Relaxed structures from a DFT study of Ta on Ag's site at the intrinsic stacking fault on (111) in Ag (Fm-3m)

They can include metastable forms and reference structures, such as a clean host or a free molecule. Learned potentials proposed many of the starting structures, and made any amorphous part.

A guest at one site (Ag131Ta), relaxed in r2SCAN:
132
Lattice="8.7081 -5.0276 0 0 10.0552 0 0 0 26.0866" pbc="T T T"
Ag 5.807 -3.353 2.362
Ag 1.451 -0.838 2.368
Ag 4.35 -0.836 2.362
Ag 7.259 -0.839 2.362
Ag 0 1.676 2.368
Ag 2.903 1.676 2.368
Ag 5.803 1.675 2.362
Ag 1.451 4.185 2.362
Ag 4.352 4.189 2.362
Ag 7.26 4.192 2.362
Ag 0 6.706 2.362
Ag 2.903 6.706 2.362
Ag 2.904 -1.677 4.738
Ag 5.803 -1.674 4.726
Ag 1.451 0.838 4.735
Ag 4.356 0.838 4.738
Ag 7.257 0.838 4.731
Ag -0.001 3.353 4.738
Ag 2.903 3.353 4.738
Ag 5.808 3.353 4.726
Ag 8.707 3.35 4.738
Ag 1.451 5.863 4.726
Ag 4.354 5.866 4.731
Ag 7.255 5.865 4.738
Ag 4.354 -2.513 7.104
Ag 7.255 -2.513 7.102
Ag 2.904 -0.001 7.103
Ag 5.804 0 7.104
Ag 1.451 2.516 7.103
Ag 4.356 2.515 7.102
Ag 7.257 2.515 7.104
Ag 0.001 5.027 7.104
Ag 2.902 5.027 7.104
Ag 5.807 5.027 7.104
Ag 8.707 5.027 7.103
Ag 1.451 7.539 7.102
Ag 5.803 -3.349 9.472
Ag 1.451 -0.827 9.481
Ag 4.355 -0.838 9.475
Ag 7.253 -0.838 9.472
Ag 0.009 1.671 9.481
Ag 2.894 1.671 9.481
Ag 5.807 1.679 9.472
Ag 1.451 4.191 9.475
Ag 4.358 4.19 9.472
Ag 7.256 4.189 9.475
Ag 0.002 6.7 9.472
Ag 2.901 6.7 9.472
Ag 7.273 -4.186 11.847
Ag 2.891 -1.664 11.847
Ag 5.803 -1.674 11.847
Ta 1.451 0.838 11.844
Ag 4.338 0.842 11.847
Ag 7.257 0.838 11.847
Ag 0.005 3.336 11.847
Ag 2.898 3.336 11.847
Ag 5.808 3.353 11.847
Ag 1.451 5.862 11.847
Ag 4.354 5.866 11.847
Ag 0.011 8.392 11.847
Ag 5.804 -3.349 14.225
Ag 1.451 -0.825 14.216
Ag 4.354 -0.838 14.225
Ag 7.254 -0.839 14.225
Ag 0.012 1.669 14.216
Ag 2.891 1.669 14.216
Ag 5.806 1.679 14.225
Ag 1.451 4.189 14.225
Ag 4.357 4.189 14.225
Ag 7.257 4.19 14.225
Ag 0.002 6.701 14.225
Ag 2.901 6.701 14.225
Ag 7.255 -4.186 16.603
Ag 5.802 -1.674 16.592
Ag 8.704 -1.676 16.603
Ag 1.451 0.838 16.602
Ag 4.356 0.841 16.603
Ag 7.257 0.838 16.592
Ag 2.906 3.352 16.603
Ag 5.809 3.354 16.592
Ag 1.451 5.862 16.592
Ag 4.354 5.866 16.592
Ag 0.002 8.376 16.603
Ag 2.901 8.376 16.603
Ag 4.359 -2.515 18.968
Ag 7.255 -2.513 18.97
Ag 0 0 18.968
Ag 2.903 0 18.968
Ag 5.809 -0.003 18.968
Ag 1.451 2.514 18.968
Ag 4.355 2.515 18.97
Ag 7.252 2.512 18.968
Ag 0.001 5.032 18.968
Ag 2.902 5.032 18.968
Ag 5.802 5.024 18.968
Ag 1.451 7.54 18.97
Ag 1.451 -0.839 21.337
Ag 4.352 -0.837 21.335
Ag 7.26 -0.838 21.34
Ag -0.001 1.676 21.337
Ag 2.903 1.676 21.337
Ag 5.804 1.673 21.34
Ag 8.706 1.679 21.34
Ag 1.451 4.188 21.335
Ag 4.351 4.19 21.34
Ag 7.258 4.191 21.335
Ag 2.904 6.706 21.34
Ag 5.807 6.701 21.34
Ag 7.258 -4.191 23.711
Ag 2.903 -1.674 23.711
Ag 5.805 -1.676 23.706
Ag 1.451 0.838 23.702
Ag 4.353 0.837 23.711
Ag 7.257 0.838 23.712
Ag 0.002 3.351 23.711
Ag 2.901 3.351 23.711
Ag 5.805 3.352 23.706
Ag 1.451 5.866 23.706
Ag 4.354 5.866 23.712
Ag 0 8.381 23.711
Ag 4.355 -2.513 26.08
Ag 7.258 -2.514 26.078
Ag 0.004 0.002 26.079
Ag 2.899 0.002 26.079
Ag 5.805 -0.002 26.08
Ag 1.451 2.51 26.079
Ag 4.353 2.513 26.078
Ag 7.256 2.515 26.08
Ag 0.002 5.028 26.08
Ag 2.901 5.028 26.08
Ag 5.806 5.026 26.08
Ag 1.451 7.543 26.078

A guest at one site (Ag131Ta), relaxed in r2SCAN:
132
Lattice="8.7081 -5.0276 0 0 10.0552 0 0 0 26.0866" pbc="T T T"
Ag 2.903 0 0
Ag 1.451 2.514 0
Ag 4.354 2.514 0
Ag 5.805 -3.352 2.359
Ag 8.707 -3.352 2.369
Ag 4.355 -0.839 2.369
Ag 7.254 -0.837 2.356
Ag 2.903 1.676 2.367
Ag 5.806 1.676 2.369
Ag 1.451 4.191 2.369
Ag 4.354 4.191 2.369
Ag 7.259 4.191 2.356
Ag 0 6.703 2.359
Ag 2.903 6.701 2.356
Ag 1.451 9.216 2.369
Ag 7.257 -4.19 4.733
Ag 5.806 -1.676 4.733
Ag 8.707 -1.675 4.734
Ag 1.451 0.838 4.737
Ag 4.355 0.838 4.737
Ag 7.257 0.838 4.733
Ag 2.903 3.352 4.737
Ag 5.807 3.352 4.734
Ag 1.451 5.866 4.733
Ag 4.354 5.866 4.733
Ag 0 8.379 4.733
Ag 2.903 8.378 4.734
Ag 4.354 -2.515 7.103
Ag 7.256 -2.514 7.103
Ag 2.903 0.009 7.117
Ag 5.811 -0.003 7.1
Ag 1.459 2.509 7.117
Ag 4.346 2.509 7.117
Ag 7.258 2.514 7.103
Ag -0.001 5.028 7.103
Ag 2.903 5.034 7.1
Ag 5.806 5.028 7.103
Ag 8.703 5.025 7.1
Ag 1.451 7.541 7.103
Ag 5.805 -3.352 9.472
Ag 1.459 -0.825 9.473
Ag 4.347 -0.825 9.473
Ag 7.257 -0.838 9.473
Ag 0.015 1.676 9.473
Ta 2.903 1.676 9.473
Ag 5.791 1.676 9.473
Ag 1.459 4.177 9.473
Ag 4.346 4.177 9.473
Ag 7.256 4.189 9.473
Ag 0 6.703 9.472
Ag 2.903 6.704 9.473
Ag 7.257 -4.19 11.846
Ag 5.805 -1.676 11.846
Ag 1.46 0.843 11.833
Ag 4.345 0.843 11.833
Ag 7.257 0.838 11.846
Ag 2.903 3.341 11.833
Ag 1.452 5.865 11.846
Ag 4.354 5.865 11.846
Ag 0 8.38 11.846
Ag 8.704 -1.673 11.851
Ag 5.81 3.354 11.851
Ag 2.903 8.374 11.851
Ag 5.805 -3.352 14.22
Ag 8.707 -3.353 14.228
Ag 4.356 -0.838 14.228
Ag 7.255 -0.837 14.218
Ag 2.903 1.676 14.22
Ag 5.807 1.674 14.228
Ag 1.452 4.191 14.228
Ag 4.353 4.191 14.228
Ag 7.258 4.191 14.218
Ag 0 6.703 14.22
Ag 2.903 6.702 14.218
Ag 1.449 9.217 14.228
Ag 5.808 -1.678 16.6
Ag 8.704 -1.673 16.595
Ag 1.452 0.839 16.595
Ag 4.353 0.839 16.595
Ag 7.26 0.836 16.6
Ag 8.705 3.35 16.6
Ag 2.903 3.35 16.595
Ag 5.81 3.354 16.595
Ag 1.451 5.869 16.6
Ag 4.354 5.869 16.6
Ag 7.254 5.864 16.6
Ag 2.903 8.374 16.595
Ag 4.355 -2.511 18.972
Ag 7.259 -2.516 18.972
Ag 0.001 0.001 18.965
Ag 2.903 -0.001 18.963
Ag 5.804 0.001 18.965
Ag 1.451 2.514 18.963
Ag 4.355 2.514 18.963
Ag 7.255 2.512 18.972
Ag 0.003 5.027 18.972
Ag 2.903 5.026 18.965
Ag 5.802 5.027 18.972
Ag 1.45 7.544 18.972
Ag 5.805 -3.352 21.343
Ag 1.451 -0.835 21.341
Ag 4.354 -0.835 21.341
Ag 7.256 -0.838 21.337
Ag 0.002 1.675 21.341
Ag 2.903 1.676 21.33
Ag 5.803 1.675 21.341
Ag 1.454 4.188 21.341
Ag 4.352 4.188 21.341
Ag 7.257 4.19 21.337
Ag 0 6.703 21.343
Ag 2.903 6.703 21.337
Ag 2.903 -1.674 23.708
Ag 5.807 -1.674 23.71
Ag 1.456 0.84 23.71
Ag 4.35 0.84 23.71
Ag 7.256 0.836 23.71
Ag 2.903 3.347 23.71
Ag 0.001 3.351 23.708
Ag 5.804 3.351 23.708
Ag 8.707 3.353 23.71
Ag 1.453 5.866 23.71
Ag 4.352 5.866 23.71
Ag 7.257 5.864 23.71
Ag 4.354 -2.511 26.079
Ag 7.259 -2.515 26.079
Ag 0.004 0.002 26.079
Ag 5.802 0.002 26.079
Ag 7.254 2.512 26.079
Ag 0.002 5.026 26.079
Ag 2.903 5.023 26.079
Ag 5.803 5.026 26.079
Ag 1.451 7.544 26.079

A guest at one site (Ag131Ta), relaxed in r2SCAN:
132
Lattice="8.7081 -5.0276 0 0 10.0552 0 0 0 26.0866" pbc="T T T"
Ag 7.256 -2.513 0
Ag 0 0 -0.003
Ag 2.904 0 0
Ag 1.452 2.515 0
Ag 7.256 2.513 0
Ag 5.804 5.028 0
Ag 1.452 7.541 0
Ag 5.804 -3.351 2.365
Ag 1.452 -0.838 2.367
Ag 4.354 -0.838 2.363
Ag 7.257 -0.838 2.363
Ag 0 1.676 2.367
Ag 2.904 1.677 2.365
Ag 5.805 1.676 2.363
Ag 1.451 4.19 2.363
Ag 4.354 4.19 2.363
Ag 7.256 4.189 2.367
Ag 0 6.702 2.365
Ag 2.903 6.703 2.363
Ag 7.264 -4.194 4.747
Ag 2.908 -1.679 4.73
Ag 5.805 -1.675 4.733
Ag 1.444 0.834 4.747
Ag 4.355 0.838 4.733
Ag 7.256 0.837 4.733
Ag 5.8 3.349 4.73
Ag 0 3.358 4.73
Ag 2.903 3.352 4.733
Ag 1.452 5.865 4.733
Ag 4.353 5.866 4.733
Ag 0 8.388 4.747
Ag 4.354 -2.514 7.103
Ag 7.264 -2.526 7.103
Ta 0 0 7.102
Ag 2.888 0 7.103
Ag 5.805 0 7.103
Ag 1.444 2.501 7.103
Ag 4.354 2.514 7.103
Ag 7.264 2.526 7.103
Ag 0 5.028 7.103
Ag 2.903 5.028 7.103
Ag 5.82 5.028 7.103
Ag 1.444 7.554 7.103
Ag 5.801 -3.349 9.475
Ag 1.444 -0.834 9.458
Ag 4.355 -0.838 9.472
Ag 7.256 -0.837 9.472
Ag 0 1.667 9.458
Ag 2.907 1.679 9.475
Ag 5.805 1.675 9.472
Ag 1.452 4.191 9.472
Ag 4.353 4.189 9.472
Ag 7.264 4.194 9.458
Ag 0 6.698 9.475
Ag 2.903 6.703 9.472
Ag 7.257 -4.19 11.842
Ag 2.904 -1.676 11.845
Ag 5.805 -1.676 11.846
Ag 1.451 0.838 11.842
Ag 4.354 0.838 11.846
Ag 7.257 0.838 11.846
Ag 0 3.353 11.845
Ag 2.903 3.352 11.846
Ag 5.805 3.351 11.845
Ag 1.451 5.866 11.846
Ag 4.354 5.866 11.846
Ag 0 8.38 11.842
Ag 5.802 -3.35 14.223
Ag 1.451 -0.838 14.22
Ag 4.356 -0.838 14.226
Ag 7.256 -0.836 14.226
Ag 0 1.676 14.22
Ag 2.906 1.678 14.223
Ag 5.804 1.674 14.226
Ag 1.452 4.192 14.226
Ag 4.352 4.189 14.226
Ag 7.257 4.19 14.22
Ag 0 6.7 14.223
Ag 2.904 6.702 14.226
Ag 7.256 -4.189 16.593
Ag 2.901 -1.675 16.595
Ag 5.808 -1.676 16.602
Ag 1.452 0.838 16.593
Ag 4.352 0.836 16.602
Ag 7.256 0.84 16.602
Ag 0 3.35 16.595
Ag 2.9 3.352 16.602
Ag 5.807 3.353 16.595
Ag 1.453 5.868 16.602
Ag 4.356 5.863 16.602
Ag 0 8.379 16.593
Ag 4.353 -2.513 18.966
Ag 7.259 -2.515 18.97
Ag 0 0 18.96
Ag 2.901 -0.001 18.97
Ag 5.805 0 18.973
Ag 1.449 2.513 18.97
Ag 4.355 2.514 18.966
Ag 7.257 2.516 18.97
Ag 0 5.027 18.966
Ag 2.903 5.028 18.973
Ag 5.807 5.026 18.97
Ag 1.451 7.544 18.97
Ag 5.807 -3.352 21.338
Ag 1.447 -0.835 21.34
Ag 4.353 -0.84 21.341
Ag 7.259 -0.838 21.341
Ag 0 1.671 21.34
Ag 2.901 1.675 21.338
Ag 5.804 1.677 21.341
Ag 1.449 4.19 21.341
Ag 4.355 4.188 21.341
Ag 7.261 4.192 21.34
Ag 0 6.705 21.338
Ag 2.904 6.705 21.341
Ag 7.257 -4.19 23.716
Ag 2.899 -1.674 23.709
Ag 5.808 -1.677 23.709
Ag 1.452 0.838 23.716
Ag 4.352 0.836 23.709
Ag 7.257 0.841 23.709
Ag 0 3.348 23.709
Ag 2.9 3.35 23.709
Ag 5.809 3.354 23.709
Ag 1.451 5.868 23.709
Ag 4.356 5.864 23.709
Ag 0 8.379 23.716
Ag 4.352 -2.512 26.073
Ag 5.805 0 26.075
Ag 4.356 2.515 26.073
Ag 0 5.025 26.073
Ag 2.903 5.028 26.075

A guest at one site (Ag131Ta), relaxed in r2SCAN:
132
Lattice="8.7081 -5.0276 0 0 10.0552 0 0 0 26.0866" pbc="T T T"
Ag 2.903 0.009 0.007
Ag 1.459 2.509 0.007
Ag 4.347 2.509 0.007
Ag 5.805 -3.352 2.363
Ag 1.459 -0.825 2.363
Ag 4.347 -0.825 2.363
Ag 7.257 -0.838 2.363
Ag 0.014 1.676 2.363
Ta 2.903 1.676 2.363
Ag 5.791 1.676 2.363
Ag 1.459 4.177 2.363
Ag 4.347 4.177 2.363
Ag 7.257 4.19 2.363
Ag 0 6.703 2.363
Ag 2.903 6.703 2.363
Ag 7.256 -4.19 4.732
Ag 5.806 -1.677 4.732
Ag 8.703 -1.673 4.735
Ag 1.459 0.842 4.718
Ag 4.346 0.842 4.718
Ag 7.258 0.838 4.732
Ag 2.903 3.343 4.718
Ag 5.811 3.355 4.735
Ag 1.451 5.866 4.732
Ag 4.354 5.866 4.732
Ag -0.001 8.379 4.732
Ag 2.903 8.373 4.735
Ag 4.354 -2.514 7.102
Ag 7.257 -2.514 7.102
Ag 2.903 -0.001 7.098
Ag 5.807 -0.001 7.101
Ag 1.451 2.514 7.098
Ag 4.355 2.514 7.098
Ag 7.257 2.514 7.102
Ag 0 5.028 7.102
Ag 2.903 5.029 7.101
Ag 5.806 5.028 7.102
Ag 8.707 5.027 7.101
Ag 1.451 7.541 7.102
Ag 5.805 -3.352 9.476
Ag 8.707 -3.352 9.466
Ag 4.354 -0.839 9.466
Ag 7.259 -0.839 9.479
Ag 2.903 1.676 9.468
Ag 5.806 1.676 9.466
Ag 1.451 4.19 9.466
Ag 4.355 4.19 9.466
Ag 7.254 4.188 9.479
Ag 0 6.703 9.476
Ag 2.903 6.706 9.479
Ag 1.451 9.216 9.466
Ag 7.259 -4.188 11.847
Ag 2.903 -1.672 11.847
Ag 5.803 -1.675 11.847
Ag 1.451 0.838 11.84
Ag 4.354 0.838 11.84
Ag 7.255 0.84 11.847
Ag 0.004 3.35 11.847
Ag 5.802 3.35 11.847
Ag 2.903 3.352 11.84
Ag 1.451 5.863 11.847
Ag 4.355 5.863 11.847
Ag 0.003 8.38 11.847
Ag 5.805 -3.352 14.228
Ag 1.451 -0.835 14.227
Ag 4.355 -0.835 14.227
Ag 7.258 -0.839 14.222
Ag 0.002 1.674 14.227
Ag 2.903 1.676 14.216
Ag 5.803 1.674 14.227
Ag 1.454 4.189 14.227
Ag 4.351 4.189 14.227
Ag 7.256 4.189 14.222
Ag 0 6.703 14.228
Ag 2.903 6.705 14.222
Ag 2.903 -1.674 16.598
Ag 5.807 -1.674 16.6
Ag 1.456 0.84 16.6
Ag 4.35 0.84 16.6
Ag 7.256 0.836 16.6
Ag 2.903 3.347 16.6
Ag 0.002 3.351 16.598
Ag 5.804 3.351 16.598
Ag 8.706 3.353 16.6
Ag 1.453 5.866 16.6
Ag 4.352 5.866 16.6
Ag 7.257 5.863 16.6
Ag 4.354 -2.511 18.969
Ag 7.259 -2.515 18.969
Ag 0.003 0.002 18.969
Ag 2.903 0 18.977
Ag 5.802 0.002 18.969
Ag 1.451 2.514 18.977
Ag 4.354 2.514 18.977
Ag 7.254 2.512 18.969
Ag 0.003 5.026 18.969
Ag 2.903 5.024 18.969
Ag 5.803 5.026 18.969
Ag 1.451 7.544 18.969
Ag 5.805 -3.352 21.335
Ag 8.707 -3.352 21.346
Ag 4.355 -0.839 21.346
Ag 7.255 -0.837 21.333
Ag 2.903 1.676 21.345
Ag 5.806 1.676 21.346
Ag 1.451 4.191 21.346
Ag 4.354 4.191 21.346
Ag 7.259 4.191 21.333
Ag 0 6.703 21.335
Ag 2.903 6.701 21.333
Ag 1.451 9.216 21.346
Ag 7.257 -4.19 23.71
Ag 5.806 -1.676 23.71
Ag 8.707 -1.675 23.711
Ag 1.451 0.838 23.714
Ag 4.355 0.838 23.714
Ag 7.257 0.838 23.71
Ag 2.903 3.352 23.714
Ag 5.807 3.352 23.711
Ag 1.451 5.866 23.71
Ag 4.354 5.866 23.71
Ag 0 8.379 23.71
Ag 2.903 8.378 23.711
Ag 4.354 -2.515 26.08
Ag 7.256 -2.514 26.08
Ag 5.811 -0.003 26.077
Ag 7.258 2.514 26.08
Ag -0.001 5.028 26.08
Ag 2.903 5.034 26.077
Ag 5.806 5.028 26.08
Ag 8.703 5.025 26.077
Ag 1.451 7.541 26.08

A guest at one site (Ag131Ta), relaxed in r2SCAN:
132
Lattice="8.7081 -5.0276 0 0 10.0552 0 0 0 26.0866" pbc="T T T"
Ag 1.444 -0.834 2.348
Ag 0 1.667 2.348
Ag 7.264 4.194 2.348
Ag 5.8 -3.349 2.365
Ag 4.355 -0.838 2.362
Ag 7.256 -0.837 2.362
Ag 2.908 1.679 2.365
Ag 5.805 1.675 2.362
Ag 1.452 4.19 2.362
Ag 4.353 4.19 2.362
Ag 0 6.697 2.365
Ag 2.903 6.703 2.362
Ag 7.256 -4.189 4.728
Ag 2.904 -1.677 4.731
Ag 5.805 -1.676 4.732
Ag 1.452 0.838 4.728
Ag 4.354 0.838 4.732
Ag 7.257 0.838 4.732
Ag 0 3.353 4.731
Ag 2.903 3.352 4.732
Ag 5.804 3.351 4.731
Ag 1.451 5.865 4.732
Ag 4.354 5.866 4.732
Ag 0 8.379 4.728
Ag 4.356 -2.515 7.109
Ag 7.256 -2.513 7.096
Ag 0 0 7.097
Ag 2.904 0 7.096
Ag 5.805 0 7.106
Ag 1.452 2.515 7.096
Ag 4.352 2.512 7.109
Ag 7.256 2.513 7.096
Ag 0 5.03 7.109
Ag 2.903 5.028 7.106
Ag 5.804 5.028 7.096
Ag 1.452 7.54 7.096
Ag 5.809 -3.354 9.473
Ag 1.451 -0.838 9.465
Ag 4.352 -0.836 9.473
Ag 7.257 -0.841 9.473
Ag 0 1.676 9.465
Ag 2.899 1.674 9.473
Ag 5.808 1.677 9.473
Ag 1.452 4.187 9.473
Ag 4.356 4.191 9.473
Ag 7.257 4.19 9.465
Ag 0 6.707 9.473
Ag 2.9 6.705 9.473
Ag 7.26 -4.192 11.846
Ag 2.901 -1.675 11.847
Ag 5.804 -1.677 11.846
Ag 1.448 0.836 11.846
Ag 4.354 0.839 11.846
Ag 7.258 0.837 11.846
Ag 0 3.35 11.847
Ag 2.904 3.351 11.846
Ag 5.807 3.353 11.847
Ag 1.45 5.865 11.846
Ag 4.354 5.867 11.846
Ag 0 8.383 11.846
Ag 5.807 -3.353 14.225
Ag 1.448 -0.836 14.226
Ag 4.354 -0.839 14.226
Ag 7.258 -0.837 14.226
Ag 0 1.672 14.226
Ag 2.901 1.675 14.225
Ag 5.804 1.677 14.226
Ag 1.45 4.19 14.226
Ag 4.354 4.188 14.226
Ag 7.26 4.192 14.226
Ag 0 6.706 14.225
Ag 2.904 6.704 14.226
Ag 7.257 -4.19 16.607
Ag 2.899 -1.674 16.599
Ag 5.808 -1.677 16.599
Ag 1.451 0.838 16.607
Ag 4.352 0.836 16.599
Ag 7.257 0.841 16.599
Ag 0 3.348 16.599
Ag 2.9 3.351 16.599
Ag 5.809 3.354 16.599
Ag 1.452 5.868 16.599
Ag 4.356 5.864 16.599
Ag 0 8.379 16.607
Ag 4.352 -2.512 18.963
Ag 7.256 -2.513 18.976
Ag 0 0 18.975
Ag 2.904 0 18.976
Ag 5.805 0 18.965
Ag 1.452 2.515 18.976
Ag 4.356 2.515 18.963
Ag 7.256 2.513 18.976
Ag 0 5.025 18.963
Ag 2.903 5.028 18.965
Ag 5.804 5.027 18.976
Ag 1.452 7.541 18.976
Ag 5.804 -3.351 21.341
Ag 1.452 -0.838 21.344
Ag 4.354 -0.838 21.34
Ag 7.257 -0.838 21.34
Ag 0 1.676 21.344
Ag 2.904 1.677 21.341
Ag 5.805 1.676 21.34
Ag 1.451 4.19 21.34
Ag 4.354 4.19 21.34
Ag 7.256 4.189 21.344
Ag 0 6.702 21.341
Ag 2.903 6.703 21.34
Ag 7.264 -4.194 23.724
Ag 2.908 -1.679 23.707
Ag 5.805 -1.675 23.71
Ag 1.444 0.834 23.724
Ag 4.355 0.838 23.71
Ag 7.256 0.837 23.71
Ag 5.8 3.349 23.707
Ag 0 3.358 23.707
Ag 2.903 3.352 23.71
Ag 1.452 5.865 23.71
Ag 4.353 5.866 23.71
Ag 0 8.388 23.724
Ag 4.354 -2.514 26.079
Ag 7.264 -2.526 26.079
Ta 0 0 26.079
Ag 2.888 0 26.079
Ag 5.805 0 26.079
Ag 1.444 2.501 26.079
Ag 4.354 2.514 26.079
Ag 7.264 2.526 26.079
Ag 0 5.028 26.079
Ag 2.903 5.028 26.079
Ag 5.82 5.028 26.079
Ag 1.444 7.554 26.079
